Relaxed surfaces of GeNi3Ag2 (P-1)

Miller indices refer to the conventional cell with roughly a = 5.0 Å, b = 5.0 Å, c = 11.4 Å, alpha = 93.7°, beta = 80.6°, gamma = 120.0°. A slab's termination, or an adsorbate's site, needn't be the most stable one. Unless it was free, the lattice is the bulk crystal's, which may come from another functional.

A (001) slab (6 Ag, 3 Ge and 9 Ni atoms), relaxed in RPBE with the first 4 atoms held:
18
Lattice="5.072 0 0 2.5349 4.3975 0 0 0 23.5895" pbc="T T F"
Ge 2.533 1.463 11.315
Ni 5.072 1.497 11.424
Ni 3.804 3.675 11.423
Ni 6.351 3.679 11.418
Ge 5.072 2.941 7.128
Ni 1.267 0.742 7.279
Ni 3.809 0.742 7.28
Ni 2.537 2.947 7.28
Ge 5.074 0.014 9.338
Ni 3.814 2.216 9.315
Ni 6.329 2.215 9.313
Ni 5.072 4.392 9.311
Ag 5.091 0.064 13.797
Ag 5.092 2.997 13.799
Ag 2.559 1.542 13.942
Ag 1.703 0.06 16.308
Ag 4.264 1.528 16.31
Ag 6.784 3.016 16.313

A (001) slab with O added as an adsorbate (6 Ag, 3 Ge, 9 Ni and 1 O atoms), relaxed in RPBE with the first 10 atoms held:
19
Lattice="5.072 0 0 2.5349 4.3975 0 0 0 23.5895" pbc="T T F"
Ag 1.703 0.06 6.031
Ag 4.264 1.528 6.03
Ag 6.784 3.016 6.027
Ag 2.559 1.542 8.398
Ag 5.091 0.064 8.543
Ag 5.092 2.997 8.541
Ni 5.072 1.497 10.916
Ni 3.804 3.675 10.917
Ni 6.351 3.679 10.922
Ge 2.533 1.463 11.024
Ge 5.075 0.015 12.973
Ni 2.538 0.008 13.054
Ni 3.803 2.209 13.05
Ni 6.341 2.209 13.052
Ge 5.072 2.94 15.082
Ni 1.263 0.74 15.181
Ni 3.811 0.739 15.181
Ni 2.537 2.949 15.181
O 5.073 0.01 16.371

A (001) slab with O added as an adsorbate (6 Ag, 3 Ge, 9 Ni and 1 O atoms), relaxed in RPBE with the first 10 atoms held:
19
Lattice="5.072 0 0 2.5349 4.3975 0 0 0 23.5895" pbc="T T F"
Ag 1.703 0.06 6.031
Ag 4.264 1.528 6.03
Ag 6.784 3.016 6.027
Ag 2.559 1.542 8.398
Ag 5.091 0.064 8.543
Ag 5.092 2.997 8.541
Ni 5.072 1.497 10.916
Ni 3.804 3.675 10.917
Ni 6.351 3.679 10.922
Ge 2.533 1.463 11.024
Ge 5.075 0.014 13.001
Ni 3.83 2.201 13.026
Ni 6.313 2.2 13.028
Ni 5.072 4.388 13.035
Ni 2.537 2.915 14.984
Ni 1.309 0.682 15.103
Ni 3.767 0.682 15.102
Ge 5.073 2.98 15.285
O 5.074 1.388 16.328

A (001) slab with O2H added as an adsorbate (6 Ag, 3 Ge, 1 H, 9 Ni and 2 O atoms), relaxed in RPBE with the first 10 atoms held:
21
Lattice="5.072 0 0 2.5349 4.3975 0 0 0 23.5895" pbc="T T F"
Ag 1.703 0.06 6.031
Ag 4.264 1.528 6.03
Ag 6.784 3.016 6.027
Ag 2.559 1.542 8.398
Ag 5.091 0.064 8.543
Ag 5.092 2.997 8.541
Ni 5.072 1.497 10.916
Ni 3.804 3.675 10.917
Ni 6.351 3.679 10.922
Ge 2.533 1.463 11.024
Ge 0.011 0.019 12.996
Ni 2.574 0.004 13.021
Ni 6.356 2.243 13.016
Ni 3.808 2.209 13.071
Ni 1.296 0.767 14.981
Ge 5.012 2.913 15.1
Ni 3.817 0.731 15.188
Ni 2.529 2.971 15.177
O 7.206 4.178 16.69
O 6.14 3.613 17.658
H 6.693 2.94 18.108

A (001) slab with O2H added as an adsorbate (6 Ag, 3 Ge, 1 H, 9 Ni and 2 O atoms), relaxed in RPBE with the first 10 atoms held:
21
Lattice="5.072 0 0 2.5349 4.3975 0 0 0 23.5895" pbc="T T F"
Ag 1.703 0.06 6.031
Ag 4.264 1.528 6.03
Ag 6.784 3.016 6.027
Ag 2.559 1.542 8.398
Ag 5.091 0.064 8.543
Ag 5.092 2.997 8.541
Ni 5.072 1.497 10.916
Ni 3.804 3.675 10.917
Ni 6.351 3.679 10.922
Ge 2.533 1.463 11.024
Ni 2.538 0.013 13.043
Ge 5.075 0.019 12.968
Ni 3.801 2.215 13.049
Ni 6.344 2.215 13.051
Ni 1.285 0.773 15.124
Ni 3.789 0.773 15.124
Ni 2.537 2.983 15.131
Ge 5.072 2.961 15.068
O 5.074 0.053 16.44
O 2.548 4.05 18.007
H 5.097 0.561 18.369

A (001) slab with O2H added as an adsorbate (6 Ag, 3 Ge, 1 H, 9 Ni and 2 O atoms), relaxed in RPBE with the first 10 atoms held:
21
Lattice="5.072 0 0 2.5349 4.3975 0 0 0 23.5895" pbc="T T F"
Ag 1.703 0.06 6.031
Ag 4.264 1.528 6.03
Ag 6.784 3.016 6.027
Ag 2.559 1.542 8.398
Ag 5.091 0.064 8.543
Ag 5.092 2.997 8.541
Ni 5.072 1.497 10.916
Ni 3.804 3.675 10.917
Ni 6.351 3.679 10.922
Ge 2.533 1.463 11.024
Ni 2.506 0.005 13.028
Ni 3.786 2.224 13.017
Ge 2.564 4.393 13.001
Ni 6.333 2.209 13.067
Ni 3.93 0.657 14.971
Ge 5.071 2.915 15.052
Ni 1.401 0.731 15.25
Ni 2.592 2.843 15.182
O 1.634 1.015 17.103
O 2.34 2.338 17.235
H 6.712 2.882 17.656
